Relaxed structures from a DFT study of these cases:
- bis(acetylacetonato)dioxomolybdenum adsorbed on β-Si3N4(0001) with 6.0 OH and 6.0 NH per nm²
- the reaction O-H* + MoO2(acac)2 → O-MoO2(acac)* + Hacac (MoO2(acac)2 = bis(acetylacetonato)dioxomolybdenum) on β-Si3N4(0001) with 6.0 OH and 6.0 NH per nm²
- the reaction O-H* + MoO2(acac)2 → O-MoO(OH)(acac)2* (MoO2(acac)2 = bis(acetylacetonato)dioxomolybdenum) on β-Si3N4(0001) with 6.0 OH and 6.0 NH per nm²

They can include metastable forms and reference structures, such as a clean host or a free molecule. Learned potentials proposed many of the starting structures, and made any amorphous part.

A slab (C10H50MoN60O15Si45), relaxed in r2SCAN+rVV10 with the first 60 atoms held:
181
Lattice="13.1581 0 0 -6.5791 11.3953 0 0 0 30" pbc="T T F"
H 10.907 0.976 6
H 6.859 1.361 6
H 1.971 1.461 6
H 4.328 4.775 6
H 0.28 5.159 6
H 8.55 5.26 6
H -2.251 8.573 6
H 6.859 8.958 6
H 1.971 9.058 6
H 4.546 1.866 6.36
H -0.657 2.727 6.36
H 9.268 3.005 6.359
H -2.033 5.664 6.36
H 5.922 6.525 6.36
H 2.69 6.803 6.359
H 4.546 9.463 6.36
H -0.657 10.323 6.36
H -3.89 10.602 6.359
N 8.772 0 7.197
Si 10.487 0.212 7.197
Si 7.731 1.378 7.197
Si 1.52 2.207 7.197
N -0.203 2.392 7.197
N 4.609 2.426 7.197
N 8.752 2.779 7.197
N 2.193 3.798 7.197
Si 3.908 4.011 7.197
Si 1.152 5.177 7.197
Si 8.099 6.006 7.197
N -1.97 6.225 7.197
N 6.376 6.19 7.197
N 2.173 6.577 7.197
N -4.386 7.597 7.197
Si -2.672 7.809 7.197
Si 7.731 8.975 7.197
Si 1.52 9.804 7.197
N -0.203 9.989 7.197
N 4.609 10.023 7.197
N -4.406 10.375 7.197
N 4.386 0 8.649
N 10.985 1.02 8.649
N 1.97 1.372 8.649
N 6.782 1.406 8.649
Si 5.059 1.591 8.649
Si -1.152 2.42 8.649
Si 9.251 3.586 8.649
N -2.193 3.798 8.649
N 4.406 4.818 8.649
N 0.203 5.205 8.649
N 8.549 5.171 8.649
Si -1.52 5.39 8.649
Si 5.427 6.218 8.649
Si 2.672 7.384 8.649
N 4.386 7.597 8.649
N -2.173 8.617 8.649
N 1.97 8.969 8.649
N 6.782 9.003 8.649
Si 5.059 9.188 8.649
Si -1.152 10.017 8.649
Si -3.908 11.183 8.649
N 8.774 -0.001 10.124
Si 10.494 0.198 10.099
Si 7.736 1.387 10.104
Si 1.51 2.207 10.107
N -0.218 2.394 10.098
N 4.617 2.413 10.103
N 8.762 2.788 10.099
N 2.19 3.8 10.116
Si 3.91 4 10.095
Si 1.161 5.19 10.096
Si 8.083 6.008 10.099
N -1.971 6.204 10.095
N 6.358 6.194 10.099
N 2.181 6.594 10.1
N -4.385 7.596 10.124
Si -2.664 7.795 10.098
Si 7.742 8.989 10.097
Si 1.504 9.806 10.098
N -0.219 9.991 10.098
N 4.616 10.005 10.101
N -4.397 10.392 10.1
N 4.385 4.818 11.537
N 0.216 5.236 11.546
N 6.803 9.005 11.546
N 11.003 0.99 11.552
N 1.953 1.385 11.565
N 6.805 1.415 11.566
Si 5.075 1.588 11.57
Si -1.158 2.405 11.56
Si 9.246 3.601 11.558
N 10.965 3.793 11.65
N 8.516 5.168 11.552
Si -1.505 5.38 11.552
Si 5.405 6.206 11.555
Si 2.663 7.407 11.561
N -2.151 8.579 11.55
N 1.937 8.977 11.555
Si 5.087 9.181 11.559
Si -1.172 10.004 11.557
Si -3.912 11.203 11.57
N -2.19 11.394 11.632
N 4.383 7.602 11.661
N 4.561 2.465 12.936
N -4.392 10.304 12.934
Si 10.485 0.216 13.018
Si 7.742 1.362 13.022
Si 1.539 2.211 13.043
N -0.168 2.441 12.966
N 8.777 2.729 12.971
Si 3.888 4.016 13.003
Si 1.15 5.166 13.01
Si 8.106 6.008 13.017
N -2.029 6.22 12.959
N 6.403 6.221 12.966
N 2.176 6.544 12.974
Si -2.688 7.811 13.013
Si 7.746 8.957 13.011
Si 1.528 9.82 13.019
N -0.176 10.03 12.97
N 4.575 10.031 12.973
N 2.189 3.814 13.141
N 8.772 7.582 13.168
N 2.206 11.393 13.163
H 9.562 2.63 13.614
H -0.473 3.169 13.61
H -2.514 5.595 13.602
H 2.961 6.431 13.615
H 6.107 6.956 13.607
H 4.086 9.408 13.615
H -0.528 10.731 13.622
H -3.797 10.461 13.745
H 4.847 2.036 13.812
H 11.877 1.421 14.182
H 8.431 4.211 14.215
H 5.293 5.204 14.166
H -0.592 5.759 14.178
H 1.868 8.024 14.207
H -1.283 9.009 14.176
H 6.009 9.551 14.174
O 10.971 1.082 14.316
O 6.723 1.401 14.294
O 4.38 4.888 14.3
O 0.16 5.153 14.315
O 8.607 5.163 14.326
O -2.157 8.609 14.327
O 6.737 8.915 14.302
O 2.04 8.975 14.321
O 1.801 1.389 14.412
H 2.679 1.057 14.656
O 4.146 0.039 15.093
H 6.938 0.986 15.145
H 6.568 11.292 16.101
H 1.913 3.685 16.273
H 3.42 4.557 16.347
H -1.68 7.221 16.517
H 8.055 8.255 16.639
O 3.996 2.086 16.725
H -3.363 6.644 16.652
Mo 4.558 0.136 16.761
O 6.258 0.293 16.768
C -4.405 9.058 16.824
H 6.191 9.715 16.84
C 6.774 10.626 16.944
C 2.697 4.02 16.962
C -3.079 8.736 17
C -4.913 10.37 16.977
C -2.617 7.321 17.063
O -2.131 9.617 17.19
O -4.173 11.372 17.177
C 3.331 2.814 17.556
H 2.263 4.671 17.717
H 6.485 11.164 17.849
H -2.426 7.055 18.107
O 4.433 0.517 18.837
C 3.201 2.516 18.907
C 3.798 1.398 19.497
H 2.655 3.206 19.533
C 3.718 1.178 20.974
H 3.092 0.302 21.164
H 4.711 0.949 21.361
H 3.3 2.036 21.497

A slab (C10H50MoN60O15Si45), relaxed in r2SCAN+rVV10 with the first 60 atoms held:
181
Lattice="13.1581 0 0 -6.5791 11.3953 0 0 0 30" pbc="T T F"
H 10.907 0.976 6
H 6.859 1.361 6
H 1.971 1.461 6
H 4.328 4.775 6
H 0.28 5.159 6
H 8.55 5.26 6
H -2.251 8.573 6
H 6.859 8.958 6
H 1.971 9.058 6
H 4.546 1.866 6.36
H -0.657 2.727 6.36
H 9.268 3.005 6.359
H -2.033 5.664 6.36
H 5.922 6.525 6.36
H 2.69 6.803 6.359
H 4.546 9.463 6.36
H -0.657 10.323 6.36
H -3.89 10.602 6.359
N 8.772 0 7.197
Si 10.487 0.212 7.197
Si 7.731 1.378 7.197
Si 1.52 2.207 7.197
N -0.203 2.392 7.197
N 4.609 2.426 7.197
N 8.752 2.779 7.197
N 2.193 3.798 7.197
Si 3.908 4.011 7.197
Si 1.152 5.177 7.197
Si 8.099 6.006 7.197
N -1.97 6.225 7.197
N 6.376 6.19 7.197
N 2.173 6.577 7.197
N -4.386 7.597 7.197
Si -2.672 7.809 7.197
Si 7.731 8.975 7.197
Si 1.52 9.804 7.197
N -0.203 9.989 7.197
N 4.609 10.023 7.197
N -4.406 10.375 7.197
N 4.386 0 8.649
N 10.985 1.02 8.649
N 1.97 1.372 8.649
N 6.782 1.406 8.649
Si 5.059 1.591 8.649
Si -1.152 2.42 8.649
Si 9.251 3.586 8.649
N -2.193 3.798 8.649
N 4.406 4.818 8.649
N 0.203 5.205 8.649
N 8.549 5.171 8.649
Si -1.52 5.39 8.649
Si 5.427 6.218 8.649
Si 2.672 7.384 8.649
N 4.386 7.597 8.649
N -2.173 8.617 8.649
N 1.97 8.969 8.649
N 6.782 9.003 8.649
Si 5.059 9.188 8.649
Si -1.152 10.017 8.649
Si -3.908 11.183 8.649
Si 10.486 0.199 10.094
Si 7.737 1.39 10.098
Si 1.509 2.213 10.098
N -0.219 2.392 10.102
N 4.612 2.411 10.098
N 8.764 2.79 10.098
N 2.194 3.805 10.118
Si 3.914 3.999 10.098
Si 1.162 5.194 10.098
Si 8.085 6.007 10.097
N -1.965 6.204 10.101
N 6.36 6.194 10.098
N 2.189 6.593 10.101
N -4.382 7.593 10.115
Si -2.663 7.793 10.099
Si 7.741 8.982 10.1
Si 1.5 9.804 10.099
N -0.225 9.995 10.102
N 4.618 10.01 10.1
N -4.4 10.39 10.102
N 2.186 11.393 10.117
N 10.96 1.012 11.538
N 1.971 1.397 11.548
N 4.425 4.793 11.55
N 8.516 5.166 11.549
N 6.804 8.987 11.55
N 6.793 1.438 11.55
Si 5.069 1.583 11.559
Si -1.163 2.394 11.569
Si 9.251 3.601 11.558
N 0.223 5.234 11.551
Si -1.498 5.381 11.563
Si 5.415 6.213 11.559
Si 2.67 7.41 11.563
N -2.16 8.585 11.552
N 1.936 8.972 11.552
Si 5.09 9.191 11.566
Si -1.173 10.002 11.564
Si -3.927 11.204 11.57
N 4.379 -0.001 11.663
N -2.189 3.795 11.665
N 4.389 7.603 11.659
N 4.579 10.072 12.936
N -4.433 10.328 12.949
Si 10.459 0.219 12.997
Si 7.724 1.366 13.014
Si 1.539 2.222 13.015
N -0.151 2.392 12.952
N 4.565 2.438 12.975
N 8.764 2.736 12.974
Si 3.897 4.022 13.012
Si 1.157 5.163 13.014
Si 8.109 6.012 13.012
N -2.011 6.237 12.972
N 6.404 6.224 12.975
N 2.188 6.539 12.969
Si -2.692 7.82 13.02
Si 7.73 8.953 13.024
Si 1.535 9.815 13.016
N -0.173 10.019 12.969
N 8.755 0.006 13.141
N 2.202 3.81 13.142
N 8.773 7.582 13.137
H 4.084 1.813 13.621
H 9.551 2.619 13.614
H -2.49 5.611 13.619
H 2.961 6.448 13.627
H 6.099 6.942 13.631
H -0.483 10.732 13.628
H -0.55 2.904 13.733
H 4.419 9.485 13.747
H -3.802 10.441 13.735
H 8.451 4.188 14.139
H 5.992 1.971 14.184
H 5.279 5.211 14.213
H -0.567 5.784 14.171
H 1.86 8.039 14.243
H -1.304 8.99 14.224
O 10.874 1.089 14.312
O 2.095 1.442 14.339
O 6.743 1.363 14.325
O 4.373 4.874 14.326
O 8.602 5.14 14.308
O 0.181 5.175 14.324
O -2.211 8.659 14.334
O 6.776 8.886 14.345
O 2.019 8.993 14.343
H 11.802 0.984 14.581
H 1.492 0.777 14.711
H 6.569 9.745 14.755
O 13.131 0.025 15.548
H 2.608 3.563 16.143
H 10.116 4.818 16.091
H -1.25 4.855 16.237
H 2.031 10.815 16.265
O -1.001 2.433 16.601
C -2.177 4.48 16.664
C 11.035 2.99 16.766
H 7.698 0.738 17.026
C 9.852 2.261 17.02
H 3.697 2.508 17.015
H 8.908 2.788 17.006
C 8.573 0.101 17.122
C 9.833 0.889 17.144
C 2.902 3.243 17.148
Mo 12.851 0.433 17.221
O 10.905 0.161 17.28
O 1.402 1.454 17.304
H 3.263 4.104 17.705
H -2.291 4.89 17.673
C 1.719 2.609 17.789
H 1.925 10.877 18.019
O 6.682 10.444 18.089
C 1.02 3.216 18.819
O -0.601 1.524 19.057
H 1.38 4.162 19.194
C -0.077 2.609 19.451
H -1.75 3.418 20.472
C -0.692 3.231 20.666
H -0.201 4.158 20.952
H -0.643 2.52 21.492

A slab (C10H50MoN60O15Si45), relaxed in r2SCAN+rVV10 with the first 60 atoms held:
181
Lattice="13.1581 0 0 -6.5791 11.3953 0 0 0 30" pbc="T T F"
H 10.907 0.976 6
H 6.859 1.361 6
H 1.971 1.461 6
H 4.328 4.775 6
H 0.28 5.159 6
H 8.55 5.26 6
H -2.251 8.573 6
H 6.859 8.958 6
H 1.971 9.058 6
H 4.546 1.866 6.36
H -0.657 2.727 6.36
H 9.268 3.005 6.359
H -2.033 5.664 6.36
H 5.922 6.525 6.36
H 2.69 6.803 6.359
H 4.546 9.463 6.36
H -0.657 10.323 6.36
H -3.89 10.602 6.359
N 8.772 0 7.197
Si 10.487 0.212 7.197
Si 7.731 1.378 7.197
Si 1.52 2.207 7.197
N -0.203 2.392 7.197
N 4.609 2.426 7.197
N 8.752 2.779 7.197
N 2.193 3.798 7.197
Si 3.908 4.011 7.197
Si 1.152 5.177 7.197
Si 8.099 6.006 7.197
N -1.97 6.225 7.197
N 6.376 6.19 7.197
N 2.173 6.577 7.197
N -4.386 7.597 7.197
Si -2.672 7.809 7.197
Si 7.731 8.975 7.197
Si 1.52 9.804 7.197
N -0.203 9.989 7.197
N 4.609 10.023 7.197
N -4.406 10.375 7.197
N 4.386 0 8.649
N 10.985 1.02 8.649
N 1.97 1.372 8.649
N 6.782 1.406 8.649
Si 5.059 1.591 8.649
Si -1.152 2.42 8.649
Si 9.251 3.586 8.649
N -2.193 3.798 8.649
N 4.406 4.818 8.649
N 0.203 5.205 8.649
N 8.549 5.171 8.649
Si -1.52 5.39 8.649
Si 5.427 6.218 8.649
Si 2.672 7.384 8.649
N 4.386 7.597 8.649
N -2.173 8.617 8.649
N 1.97 8.969 8.649
N 6.782 9.003 8.649
Si 5.059 9.188 8.649
Si -1.152 10.017 8.649
Si -3.908 11.183 8.649
Si 10.486 0.2 10.098
Si 7.738 1.39 10.098
Si 1.507 2.214 10.097
N -0.22 2.391 10.102
N 4.612 2.411 10.098
N 8.762 2.79 10.099
N 2.194 3.804 10.117
Si 3.913 4 10.098
Si 1.161 5.193 10.099
Si 8.086 6.006 10.097
N -1.965 6.203 10.101
N 6.361 6.196 10.098
N 2.19 6.591 10.101
N -4.381 7.594 10.118
Si -2.662 7.792 10.097
Si 7.741 8.982 10.098
Si 1.501 9.805 10.098
N -0.224 9.997 10.1
N 4.618 10.01 10.103
N -4.399 10.39 10.102
N 2.187 11.393 10.116
N 10.959 1.009 11.546
N 1.97 1.397 11.546
N 6.793 1.435 11.549
N 4.426 4.795 11.549
N 8.52 5.167 11.549
N -2.156 8.588 11.547
N 6.803 8.99 11.549
Si 5.071 1.586 11.558
Si -1.165 2.392 11.568
Si 9.249 3.598 11.562
N 0.223 5.233 11.551
Si -1.498 5.377 11.563
Si 5.417 6.213 11.559
Si 2.67 7.408 11.563
N 1.935 8.97 11.55
Si 5.086 9.195 11.572
Si -1.171 10.006 11.56
Si -3.926 11.207 11.568
N 4.378 0.001 11.664
N 10.967 3.792 11.662
N 4.389 7.603 11.666
N -0.15 2.393 12.945
N 4.584 10.076 12.949
Si 10.461 0.227 13.018
Si 7.725 1.363 13.015
Si 1.537 2.228 13.01
N 4.565 2.441 12.973
N 8.756 2.737 12.977
Si 3.896 4.025 13.012
Si 1.15 5.158 13.02
Si 8.119 6.011 13.01
N -2.012 6.234 12.966
N 6.413 6.222 12.972
N 2.185 6.535 12.97
Si -2.682 7.816 13.009
Si 7.733 8.951 13.014
Si 1.535 9.816 13.015
N -0.176 10.023 12.969
N -4.433 10.332 12.951
N 8.755 0.003 13.136
N 2.204 3.81 13.138
N -4.376 7.587 13.14
H 4.083 1.814 13.616
H 9.529 2.643 13.636
H -2.477 5.611 13.626
H 2.963 6.433 13.621
H 6.108 6.942 13.626
H -0.469 10.762 13.608
H -0.564 2.875 13.737
H 4.396 9.482 13.75
H -3.785 10.424 13.728
H -1.278 9.016 14.142
H 5.991 1.967 14.181
H 8.453 4.232 14.237
H 5.288 5.208 14.199
H -0.556 5.768 14.231
H 1.858 8.01 14.179
O 10.862 1.102 14.334
O 6.728 1.343 14.314
O 2.076 1.436 14.337
O 4.378 4.883 14.321
O 0.188 5.153 14.336
O 8.625 5.185 14.327
O -2.172 8.659 14.314
O 6.789 8.862 14.345
O 2.006 8.963 14.326
H 1.503 0.699 14.607
H 11.753 0.928 14.68
H 6.525 9.723 14.719
O 6.557 11.374 15.499
H 8.752 7.567 15.842
H 3.532 2.159 16.418
H -2.525 10.104 16.43
H 4.821 0.943 16.646
H 4.008 7.648 16.565
H 2.756 8.868 16.65
H -2.961 7.777 16.831
C -4.04 7.907 16.817
C -3.515 10.375 16.766
C 3.887 1.336 17.043
C -4.453 9.329 16.985
C 2.827 0.292 17.106
O 4.879 10.159 17.127
Mo 13.007 0.068 17.235
C 3.464 8.301 17.256
O 7.517 9.547 17.338
O 1.674 0.737 17.542
O 12.189 1.505 17.556
H 8.632 7.293 17.575
C 4.448 9.22 17.893
H 4.057 1.74 18.043
H 2.947 7.682 17.985
C 4.856 9.047 19.21
O 6.307 10.893 19.261
H 4.426 8.235 19.776
C 5.756 9.908 19.844
C 6.114 9.719 21.283
H 7.182 9.502 21.354
H 5.549 8.913 21.747
H 5.942 10.652 21.823

A slab (C10H50MoN60O15Si45), relaxed in r2SCAN+rVV10 with the first 60 atoms held:
181
Lattice="13.1581 0 0 -6.5791 11.3953 0 0 0 30" pbc="T T F"
H 10.907 0.976 6
H 6.859 1.361 6
H 1.971 1.461 6
H 4.328 4.775 6
H 0.28 5.159 6
H 8.55 5.26 6
H -2.251 8.573 6
H 6.859 8.958 6
H 1.971 9.058 6
H 4.546 1.866 6.36
H -0.657 2.727 6.36
H 9.268 3.005 6.359
H -2.033 5.664 6.36
H 5.922 6.525 6.36
H 2.69 6.803 6.359
H 4.546 9.463 6.36
H -0.657 10.323 6.36
H -3.89 10.602 6.359
N 8.772 0 7.197
Si 10.487 0.212 7.197
Si 7.731 1.378 7.197
Si 1.52 2.207 7.197
N -0.203 2.392 7.197
N 4.609 2.426 7.197
N 8.752 2.779 7.197
N 2.193 3.798 7.197
Si 3.908 4.011 7.197
Si 1.152 5.177 7.197
Si 8.099 6.006 7.197
N -1.97 6.225 7.197
N 6.376 6.19 7.197
N 2.173 6.577 7.197
N -4.386 7.597 7.197
Si -2.672 7.809 7.197
Si 7.731 8.975 7.197
Si 1.52 9.804 7.197
N -0.203 9.989 7.197
N 4.609 10.023 7.197
N -4.406 10.375 7.197
N 4.386 0 8.649
N 10.985 1.02 8.649
N 1.97 1.372 8.649
N 6.782 1.406 8.649
Si 5.059 1.591 8.649
Si -1.152 2.42 8.649
Si 9.251 3.586 8.649
N -2.193 3.798 8.649
N 4.406 4.818 8.649
N 0.203 5.205 8.649
N 8.549 5.171 8.649
Si -1.52 5.39 8.649
Si 5.427 6.218 8.649
Si 2.672 7.384 8.649
N 4.386 7.597 8.649
N -2.173 8.617 8.649
N 1.97 8.969 8.649
N 6.782 9.003 8.649
Si 5.059 9.188 8.649
Si -1.152 10.017 8.649
Si -3.908 11.183 8.649
N 8.773 0.002 10.12
Si 10.492 0.197 10.097
Si 7.737 1.39 10.103
Si 1.505 2.21 10.097
N -0.219 2.403 10.094
N 4.617 2.407 10.104
N 8.763 2.791 10.095
N 2.194 3.799 10.124
Si 3.917 3.992 10.1
Si 1.162 5.191 10.098
Si 8.081 6.008 10.098
N -1.965 6.212 10.098
N 6.355 6.193 10.102
N 2.188 6.591 10.1
N 8.77 7.596 10.122
Si -2.667 7.801 10.105
Si 7.74 8.988 10.098
Si 1.505 9.807 10.098
N -0.22 9.985 10.101
N 4.619 10.006 10.1
N -4.397 10.389 10.098
N 11.006 0.993 11.546
Si -1.173 2.415 11.546
N 1.971 8.986 11.544
N 1.931 1.375 11.553
N 6.804 1.431 11.561
Si 5.081 1.576 11.571
Si 9.242 3.606 11.553
N -2.198 3.805 11.641
N 4.415 4.783 11.557
N 0.221 5.233 11.551
N 8.511 5.172 11.551
Si -1.501 5.389 11.557
Si 5.409 6.196 11.563
Si 2.669 7.411 11.559
N -2.176 8.589 11.567
N 6.806 9.025 11.554
Si 5.085 9.181 11.562
Si -1.162 9.997 11.572
Si -3.91 11.203 11.559
N -2.195 11.39 11.632
N 4.391 7.595 11.661
N -0.143 10.015 12.931
Si 10.487 0.22 13.013
Si 7.739 1.355 13.027
Si 1.512 2.223 13.009
N 4.56 2.425 12.973
N -0.188 2.456 12.954
N 8.779 2.728 12.956
Si 3.888 3.994 13.02
Si 1.156 5.166 13.015
Si 8.105 6.009 13.019
N -2.024 6.225 12.968
N 6.4 6.217 12.979
N 2.189 6.534 12.966
Si -2.685 7.809 13.032
Si 7.743 8.961 13.02
Si 1.533 9.822 13.011
N 4.582 10.035 12.974
N -4.387 10.334 12.97
N 8.796 0 13.153
N 2.186 3.798 13.16
N 8.766 7.587 13.16
H 9.559 2.632 13.607
H -0.484 3.192 13.595
H -2.496 5.595 13.616
H 2.967 6.436 13.618
H 6.11 6.961 13.614
H 4.088 9.414 13.615
H -3.612 10.31 13.636
H 4.202 1.777 13.679
H -0.62 10.282 13.788
H 1.853 0.422 14.206
H 11.871 1.444 14.164
H 8.458 4.199 14.18
H 5.268 5.223 14.169
H -0.558 5.784 14.219
H 1.849 8.031 14.213
H 6.016 9.56 14.209
O 10.976 1.086 14.313
O 1.926 1.382 14.335
O 4.366 4.877 14.314
O 0.172 5.149 14.323
O 8.612 5.153 14.316
O -2.141 8.649 14.309
O 6.753 8.934 14.32
O 2.064 8.975 14.311
O 6.873 1.369 14.397
H 6.068 1.899 14.406
O 4.311 0.116 14.958
H -2.612 8.679 15.156
H 8.691 0.435 16.081
H 2.151 10.121 16.416
H 0.306 1.546 16.452
H 6.225 4.157 16.5
Mo -2.25 11.233 16.645
O -0.29 10.857 16.689
O -2.846 9.643 16.809
O 5.113 1.898 16.861
C 2.03 11.097 16.888
C 4.512 2.996 17.005
H 4.812 5.133 16.991
O 2.654 0.776 17.106
C 2.261 2.017 17.101
C 3.105 3.104 17.062
H 0.482 3.215 17.056
H 2.664 4.09 17.093
C 0.782 2.179 17.202
C 5.366 4.215 17.168
C 0.671 11.213 17.476
H 2.811 11.272 17.624
H 0.446 1.834 18.183
H 5.753 4.224 18.192
O 4.704 0.045 18.764
C 7.048 0.259 18.775
C 5.782 0.297 19.379
H 7.915 0.509 19.368
C 5.648 0.63 20.833
H 5.016 1.516 20.937
H 6.608 0.809 21.31
H -1.448 11.208 21.339

A slab (C10H50MoN60O15Si45), relaxed in r2SCAN+rVV10 with the first 60 atoms held:
181
Lattice="13.1581 0 0 -6.5791 11.3953 0 0 0 30" pbc="T T F"
H 10.907 0.976 6
H 6.859 1.361 6
H 1.971 1.461 6
H 4.328 4.775 6
H 0.28 5.159 6
H 8.55 5.26 6
H -2.251 8.573 6
H 6.859 8.958 6
H 1.971 9.058 6
H 4.546 1.866 6.36
H -0.657 2.727 6.36
H 9.268 3.005 6.359
H -2.033 5.664 6.36
H 5.922 6.525 6.36
H 2.69 6.803 6.359
H 4.546 9.463 6.36
H -0.657 10.323 6.36
H -3.89 10.602 6.359
N 8.772 0 7.197
Si 10.487 0.212 7.197
Si 7.731 1.378 7.197
Si 1.52 2.207 7.197
N -0.203 2.392 7.197
N 4.609 2.426 7.197
N 8.752 2.779 7.197
N 2.193 3.798 7.197
Si 3.908 4.011 7.197
Si 1.152 5.177 7.197
Si 8.099 6.006 7.197
N -1.97 6.225 7.197
N 6.376 6.19 7.197
N 2.173 6.577 7.197
N -4.386 7.597 7.197
Si -2.672 7.809 7.197
Si 7.731 8.975 7.197
Si 1.52 9.804 7.197
N -0.203 9.989 7.197
N 4.609 10.023 7.197
N -4.406 10.375 7.197
N 4.386 0 8.649
N 10.985 1.02 8.649
N 1.97 1.372 8.649
N 6.782 1.406 8.649
Si 5.059 1.591 8.649
Si -1.152 2.42 8.649
Si 9.251 3.586 8.649
N -2.193 3.798 8.649
N 4.406 4.818 8.649
N 0.203 5.205 8.649
N 8.549 5.171 8.649
Si -1.52 5.39 8.649
Si 5.427 6.218 8.649
Si 2.672 7.384 8.649
N 4.386 7.597 8.649
N -2.173 8.617 8.649
N 1.97 8.969 8.649
N 6.782 9.003 8.649
Si 5.059 9.188 8.649
Si -1.152 10.017 8.649
Si -3.908 11.183 8.649
N 8.773 0.004 10.116
Si 10.493 0.199 10.096
Si 7.738 1.392 10.096
Si 1.507 2.208 10.1
N -0.218 2.393 10.095
N 4.615 2.409 10.099
N 8.764 2.792 10.096
N 2.196 3.796 10.118
Si 3.916 3.996 10.102
Si 1.162 5.184 10.097
Si 8.077 6.009 10.097
N -1.966 6.209 10.096
N 6.353 6.196 10.103
N 2.179 6.594 10.104
N 8.77 7.597 10.124
Si -2.667 7.796 10.097
Si 7.739 8.99 10.099
Si 1.509 9.808 10.105
N -0.218 9.988 10.102
N 4.615 10.007 10.1
N -4.394 10.389 10.101
N 11.002 0.99 11.547
N 6.8 1.439 11.548
N 0.217 5.19 11.539
Si -1.494 5.375 11.548
N 4.386 0.001 11.639
N 1.933 1.372 11.556
Si 5.075 1.59 11.567
Si -1.165 2.406 11.552
Si 9.247 3.612 11.55
N 10.963 3.796 11.641
N 4.411 4.788 11.559
N 8.513 5.176 11.551
Si 5.399 6.203 11.565
Si 2.652 7.406 11.572
N -2.165 8.588 11.552
N 1.957 8.994 11.57
N 6.803 9.031 11.556
Si 5.078 9.18 11.56
Si -1.169 10.004 11.564
Si -3.91 11.203 11.564
N 4.379 7.601 11.657
N -2.022 6.22 12.948
N 2.129 6.537 12.935
Si 10.472 0.221 13.011
Si 7.744 1.381 13.002
Si 1.523 2.216 13.021
N -0.183 2.431 12.966
N 4.552 2.436 12.966
N 8.779 2.75 12.963
Si 3.88 4.017 13.033
Si 1.149 5.16 13.014
Si 8.103 6.015 13.016
N 6.4 6.226 12.972
Si -2.684 7.798 13.007
Si 7.744 8.963 13.018
Si 1.515 9.832 13.023
N -0.182 10.034 12.975
N 4.566 10.033 12.975
N -4.381 10.329 12.973
N 8.775 0.017 13.127
N 2.181 3.795 13.156
N 8.77 7.592 13.163
H 9.563 2.631 13.605
H -0.478 3.168 13.607
H -2.467 5.594 13.616
H 6.096 6.951 13.621
H 4.084 9.41 13.622
H 4.17 1.798 13.667
H -3.62 10.292 13.655
H -0.541 10.707 13.656
H 2.517 6.866 13.81
H 11.858 1.429 14.175
H 8.466 4.208 14.172
H 5.284 5.197 14.195
H 5.994 9.555 14.167
H 1.911 0.436 14.261
O 10.956 1.083 14.313
O 6.823 1.37 14.334
H 6.076 1.985 14.327
O 4.392 4.839 14.348
O 0.169 5.123 14.325
O 8.601 5.163 14.323
H -0.533 5.789 14.26
O -2.205 8.596 14.34
O 6.739 8.94 14.313
H -1.305 8.955 14.273
O 2.026 8.984 14.335
O 1.982 1.399 14.35
O -2.15 11.36 15.058
H 1.646 9.32 15.161
H -3.587 7.422 16.114
O 0.001 10.316 16.32
H 7.901 7.814 16.589
Mo -1.466 11.144 16.608
H 6.915 3.958 16.677
H 5.181 4.214 16.666
H -5.782 10.098 16.673
O 5.709 1.655 16.784
H 1.23 2.209 16.819
C -4.754 10.378 16.847
C -4.209 7.929 16.851
C -3.819 9.365 16.919
H 0.042 0.904 17.073
O -2.545 9.565 17.108
C 2.12 0.326 17.188
C 6.018 3.911 17.3
O 3.29 0.742 17.395
C 1.004 1.305 17.385
C 5.801 2.505 17.748
H -4.014 7.462 17.82
H 6.12 4.596 18.138
H 0.956 1.577 18.442
O -1.092 11.241 18.735
C 5.725 2.161 19.086
C 5.607 0.829 19.519
H 5.824 2.943 19.824
C 5.667 0.508 20.982
H -1.716 11.211 21.231
H 0.029 11.39 21.189
H 5.604 1.398 21.604
